Relaxed surfaces of Si2Te (Cmcm)

Miller indices refer to the conventional cell with roughly a = 4.0 Å, b = 20.8 Å, c = 3.9 Å. A slab's termination, or an adsorbate's site, needn't be the most stable one. Unless it was free, the lattice is the bulk crystal's, which may come from another functional.

A (010) slab (4 Si and 2 Te atoms), relaxed in RPBE:
6
Lattice="3.8265 0 0 0 3.9742 0 0 0 21.5984" pbc="T T F"
Te 2.87 0 7.093
Si 0.957 0 8.768
Si 0.957 1.987 10.1
Si 2.87 1.987 11.498
Si 2.87 0 12.83
Te 0.957 0 14.506

A (010) slab with N added as an adsorbate (1 N, 8 Si and 4 Te atoms), relaxed in RPBE with the first 6 atoms held:
13
Lattice="3.8265 3.9742 0 -3.8265 3.9742 0 0 0 21.5984" pbc="T T F"
Te -0.957 3.974 5.843
Te 2.87 3.974 5.843
Si -2.87 3.974 7.518
Si 0.957 3.974 7.518
Si 0.957 1.987 8.85
Si 0.957 5.961 8.85
Si -0.957 2.003 10.202
Si -0.957 6.471 10.158
N -0.957 3.249 11.532
Si -0.957 4.934 11.977
Si -0.957 1.734 12.455
Te 1.087 1.292 13.861
Te 0.826 5.266 13.861

A (010) slab with N added as an adsorbate (1 N, 8 Si and 4 Te atoms), relaxed in RPBE with the first 6 atoms held:
13
Lattice="3.8265 3.9742 0 -3.8265 3.9742 0 0 0 21.5984" pbc="T T F"
Te -0.957 3.974 5.843
Te 2.87 3.974 5.843
Si -2.87 3.974 7.518
Si 0.957 3.974 7.518
Si 0.957 1.987 8.85
Si 0.957 5.961 8.85
Si -0.957 1.987 10
Si -0.957 5.961 10.446
N -0.957 1.987 11.742
Si -0.956 3.715 12.169
Si 2.87 4.233 12.169
Te -2.87 3.974 13.857
Te 0.957 3.975 13.857

A (010) slab (8 Si and 4 Te atoms), relaxed in RPBE with the first 6 atoms held:
12
Lattice="3.8265 3.9742 0 -3.8265 3.9742 0 0 0 21.5984" pbc="T T F"
Te -0.957 3.974 5.843
Te 2.87 3.974 5.843
Si -2.87 3.974 7.518
Si 0.957 3.974 7.518
Si 0.957 1.987 8.85
Si 0.957 5.961 8.85
Si -0.957 1.339 10.143
Si -0.957 6.612 10.141
Si -0.957 2.697 12.115
Si -0.957 5.264 12.117
Te 0.956 1.993 13.671
Te 0.958 5.967 13.671

A (010) slab (8 Si and 4 Te atoms), relaxed in r2SCAN+D4:
12
Lattice="3.8265 0 0 0 3.9742 0 0 0 31.7936" pbc="T T F"
Te 2.87 0 7.147
Si 0.957 0 8.786
Si 0.957 1.987 10.083
Si 2.87 1.987 11.452
Si 2.87 0 12.748
Te 0.957 0 14.394
Te 2.87 1.987 17.4
Si 0.957 1.987 19.045
Si 0.957 0 20.341
Si 2.87 0 21.711
Si 2.87 1.987 23.008
Te 0.957 1.987 24.647

A (110) slab (32 Si and 16 Te atoms), relaxed in r2SCAN+D4 with the first 20 atoms held:
48
Lattice="7.653 0 0 0 10.4653 0 0 0 29.8675" pbc="T T F"
Te 0.957 5.45 12.424
Te 4.783 5.45 12.424
Si 2.87 3.834 12.736
Si 6.696 3.834 12.736
Si 0.957 10.404 13.49
Si 4.783 10.404 13.49
Te 2.87 8.789 13.802
Te 6.696 8.789 13.802
Si 2.87 2.936 14.934
Si 6.696 2.936 14.934
Si 0.957 1.591 15.194
Si 4.783 1.591 15.194
Te 0.957 6.204 16.326
Te 4.783 6.204 16.326
Si 2.87 4.589 16.638
Si 6.696 4.589 16.638
Si 0.957 0.693 17.392
Si 4.783 0.693 17.392
Te 2.87 9.543 17.704
Te 6.696 9.543 17.704
Si 2.87 1.06 7.143
Si 0.202 0.855 7.7
Si 5.538 0.855 7.7
Te 0.967 4.4 8.212
Te 4.773 4.4 8.212
Te 2.87 9.096 8.416
Si 2.87 2.813 8.781
Si 6.696 2.844 8.838
Si 0.655 9.859 9.508
Si 5.085 9.859 9.508
Te 6.696 7.932 9.807
Si 2.87 2.185 11.051
Si 6.696 2.194 11.093
Si 0.959 0.849 11.338
Si 4.78 0.849 11.338
Si 6.696 3.708 18.74
Si 2.87 3.6 18.776
Si 0.917 2.332 19.05
Si 4.823 2.332 19.05
Si 2.87 4.905 20.709
Si 6.696 5.007 20.688
Te 1.018 6.574 20.939
Te 4.722 6.574 20.939
Si 0.502 2.009 21.362
Si 5.237 2.009 21.362
Te 6.696 10.425 21.845
Te 2.87 2.754 22.442
Si 6.696 3.495 22.45

A (113) slab (36 Si and 18 Te atoms), relaxed in r2SCAN+D4:
54
Lattice="10.4653 0 0 2.2638 12.3152 0 0 0 24.9934" pbc="T T F"
Te 9.162 10.384 7.159
Si 3.251 10.723 7.167
Te 2.869 2.11 7.637
Si 10.133 4.458 7.821
Si 10.783 2.234 7.903
Te 8.529 7.751 8.209
Si 10.137 0.073 8.295
Si 3.252 6.508 8.519
Si 2.616 8.833 8.48
Te 7.887 4.507 9.144
Si 10.385 11.438 9.065
Te 4.905 10.224 9.159
Si 1.379 5.174 9.34
Si 2.205 3.03 9.915
Si 11.389 9.508 9.944
Si 0.597 1.271 10.313
Si 9.695 7.972 10.427
Te 6.491 0.434 10.488
Te 4.692 6.751 10.672
Si 3.86 11.547 11.098
Si 10.626 5.944 11.17
Si 8.893 4.372 11.471
Te 3.985 3.198 11.782
Si 2.276 9.928 11.758
Si 9.655 2.154 11.979
Te 7.96 8.937 12.02
Si 3.257 7.846 12.441
Si 7.963 0.619 12.552
Si 1.565 6.31 13.014
Te 5.524 11.843 12.973
Te 7.235 5.267 13.212
Si 11.208 10.852 13.236
Si 2.327 4.093 13.522
Si 0.594 2.521 13.824
Si 9.624 9.233 13.896
Te 6.528 1.714 14.321
Te 4.729 8.031 14.505
Si 1.525 0.493 14.566
Si 10.623 7.193 14.681
Si 2.095 11.272 15.049
Si 9.015 5.434 15.078
Si 9.841 3.291 15.654
Te 3.332 3.957 15.849
Te 8.579 10.556 15.835
Si 3.099 9.342 15.929
Si 7.968 1.956 16.475
Si 10.868 11.947 16.514
Si 11.549 8.391 16.698
Te 2.691 0.714 16.785
Si 10.903 6.231 17.091
Si 1.087 4.007 17.172
Te 8.351 6.354 17.357
Si 10.232 10.057 17.827
Te 4.322 10.396 17.835

A (131) slab (20 Si and 10 Te atoms), relaxed in r2SCAN+D4 with the first 11 atoms held:
30
Lattice="5.5169 0 0 1.2226 11.0757 0 0 0 26.5844" pbc="T T F"
Si 2.304 6.581 11.451
Te 5.167 0.023 11.783
Si 3.735 4.862 12.244
Si 5.062 9.057 12.447
Te 2.408 2.821 12.909
Si 0.977 7.338 13.241
Si 5.167 5.552 14.008
Te 3.735 10.069 14.34
Si 1.081 3.833 14.802
Si 2.408 8.028 15.004
Te 5.271 1.792 15.466
Si 4.63 9.329 6.923
Te 2.035 5.264 7.421
Si 2.992 7.598 7.657
Si 1.11 8.876 8.276
Te 2.621 0.263 8.396
Si 4.888 7.523 9.109
Si 0.851 5.773 9.65
Si 2.219 10.06 9.904
Te 4.966 3.767 10.289
Si 3.609 8.393 10.799
Si 3.861 6.33 15.72
Si 2.635 4.532 16.44
Te 1.03 8.975 16.974
Si 4.149 3.004 17.449
Si 5.208 6.829 17.572
Si 1.463 5.409 18.221
Te 2.371 1.684 18.743
Si 0.496 3.411 18.984
Te 3.445 6.574 19.459

A (111) slab (20 Si and 10 Te atoms), relaxed in r2SCAN+D4 with the first 11 atoms held:
30
Lattice="5.5169 0 0 -1.4314 10.367 0 0 0 27.5652" pbc="T T F"
Si 3.631 1.325 11.401
Si 0.872 7.576 12.239
Si 3.631 10.222 12.594
Te 2.304 2.773 12.985
Te -0.455 5.762 13.386
Si 2.304 8.68 13.778
Si 0.977 0.959 14.133
Si 3.735 7.21 14.971
Si 0.977 9.855 15.326
Te 5.167 2.406 15.717
Te 2.408 5.396 16.118
Te 2.365 2.288 6.963
Si 4.236 0.567 7.213
Te -0.143 7.776 7.598
Si 1.833 9.232 8.491
Si 0.592 1.365 8.571
Si 3.607 8.036 9.473
Si 2.102 0.195 9.978
Te 5.008 3.074 10.143
Te 2.253 6.127 10.603
Si -0.588 9.03 11.129
Si -0.331 8.259 16.401
Si 3.827 0.65 16.91
Si 1.054 6.862 17.68
Si 3.913 9.491 17.854
Te 2.65 1.762 18.903
Si 2.156 8.399 18.989
Si 0.285 9.799 19.281
Te -0.563 5.989 19.461
Si 4.157 8.291 20.402

A (241) slab (28 Si and 14 Te atoms), relaxed in r2SCAN+D4 with the first 18 atoms held:
42
Lattice="8.6234 0 0 2.4802 10.8634 0 0 0 25.7904" pbc="T T F"
Te 9.606 4.997 10.466
Si 1.898 0.016 10.62
Si 6.992 8.068 10.588
Si 7.908 6.267 11.834
Si 5.294 9.078 11.867
Te 8.824 1.286 11.989
Te 6.21 4.425 12.134
Si 3.596 7.496 12.256
Si 9.606 10.307 12.288
Si 4.512 5.695 13.502
Si 10.522 8.506 13.535
Te 5.428 0.713 13.657
Te 2.814 3.852 13.802
Si 8.824 6.923 13.924
Si 6.21 9.734 13.956
Si 9.74 5.122 15.17
Si 7.126 7.933 15.203
Te 2.032 0.141 15.324
Te 8.663 7.665 7.2
Si 5.602 9.884 7.494
Te 6.474 1.756 7.702
Si 6.298 7.853 8.398
Te 4.534 5.921 8.495
Si 3.443 10.226 8.58
Si 4.842 0.164 8.823
Si 8.728 1.614 8.892
Si 10.289 8.612 8.979
Si 2.754 6.852 10.121
Te 3.509 1.867 10.178
Si 8.655 9.664 10.267
Si 5.463 6.338 15.524
Te 8.129 3.271 15.612
Si 2.74 9.149 15.669
Si 3.829 7.389 16.811
Si 2.91 3.524 16.898
Si 6.796 4.974 16.967
Si 2.051 5.776 17.21
Te 9.584 10.08 17.296
Si 7.82 8.148 17.392
Te 5.164 3.381 18.088
Si 8.516 6.118 18.296
Te 5.455 8.336 18.59
